Relaxed surfaces of In2S3 (I41/amd)

Miller indices refer to the conventional cell with roughly a = 7.6 Å, c = 32.4 Å. A slab's termination, or an adsorbate's site, needn't be the most stable one. Unless it was free, the lattice is the bulk crystal's, which may come from another functional.

A (001) slab with H added as an adsorbate (HIn16S24), relaxed in r2SCAN with the first 20 atoms held:
41
Lattice="7.6782 0 0 0 7.6782 0 0 0 28.1905" pbc="T T F"
S 0 4.048 5.755
S 0 7.469 5.755
S 3.839 4.017 6.196
S 3.839 7.501 6.196
In 1.907 5.759 6.321
In 5.771 5.759 6.321
In 0 1.92 7.085
In 3.839 0.066 8.726
S 1.933 1.92 8.727
S 5.746 1.92 8.727
In 3.839 3.773 8.726
S 2.006 5.759 8.859
S 5.673 5.759 8.859
In 0 5.759 10.301
S 3.839 0.107 11.275
S 3.839 3.732 11.275
In 2.049 1.92 11.414
In 5.63 1.92 11.414
S 0 0.176 11.622
S 0 3.664 11.622
S 1.749 1.919 14.1
S 5.939 1.92 14.103
In 0.007 3.973 14.246
In 0.009 7.543 14.246
S 1.854 5.756 14.352
S 5.855 5.759 14.414
In 3.844 1.915 15.404
S 3.848 3.912 16.937
In 1.889 5.756 16.87
In 5.823 5.758 16.949
S 3.849 7.595 16.933
S 0.026 3.887 16.957
S 0.029 7.625 16.961
In 0.143 1.92 18.6
In 3.979 0.137 19.475
In 4.019 3.649 19.469
S 5.493 5.741 19.549
S 2.106 5.756 19.527
H 0.784 5.83 19.813
S 2.246 1.916 20.048
S 5.751 1.884 20.046

A (001) slab with H added as an adsorbate (HIn16S24), relaxed in r2SCAN with the first 20 atoms held:
41
Lattice="7.6782 0 0 0 7.6782 0 0 0 28.1905" pbc="T T F"
S 0 4.048 5.755
S 0 7.469 5.755
S 3.839 4.017 6.196
S 3.839 7.501 6.196
In 1.907 5.759 6.321
In 5.771 5.759 6.321
In 0 1.92 7.085
In 3.839 0.066 8.726
S 1.933 1.92 8.727
S 5.746 1.92 8.727
In 3.839 3.773 8.726
S 2.006 5.759 8.859
S 5.673 5.759 8.859
In 0 5.759 10.301
S 3.839 0.107 11.275
S 3.839 3.732 11.275
In 2.049 1.92 11.414
In 5.63 1.92 11.414
S 0 0.176 11.622
S 0 3.664 11.622
S 1.756 1.919 14.097
S 5.938 1.919 14.091
In 0.009 3.976 14.244
In 0.009 7.543 14.246
S 1.851 5.76 14.364
S 5.86 5.759 14.451
In 3.852 1.917 15.405
S 0.025 3.872 16.93
S 3.858 3.908 16.938
In 1.881 5.76 16.891
S 0.026 7.645 16.935
S 3.862 7.605 16.941
In 5.829 5.757 16.999
In 0.293 1.923 18.529
In 3.716 3.948 19.483
S 1.911 5.756 19.495
In 3.718 7.561 19.49
S 5.538 5.749 19.61
S 5.654 1.908 19.702
S 2.272 1.917 20.104
H 6.056 1.896 20.984
